Relaxed structures from a DFT study of gaseous SrH2; name: strontium dihydride

They can include metastable forms and fragments. An ion may have rearranged or come apart. Learned potentials proposed many of the starting structures.

The neutral form of SrH2 (2 H and 1 Sr atoms, singlet), relaxed in ωB97X-D3(BJ):
3
pbc="F F F"
Sr 0.244 0.489 0.199
H -1.796 0.182 0.905
H 1.552 -0.671 -1.103

The cation of SrH2 (2 H and 1 Sr atoms, charge +1, doublet), relaxed in ωB97X-D3(BJ):
3
pbc="F F F"
Sr 0.56 1.846 0.518
H -0.024 -0.927 -0.532
H -0.536 -0.919 0.014

The anion of SrH2 (2 H and 1 Sr atoms, charge -1, doublet), relaxed in ωB97X-D3(BJ):
3
pbc="F F F"
Sr 0.227 -0.675 -0.358
H 1.628 1.087 -0.129
H -1.855 -0.411 0.487
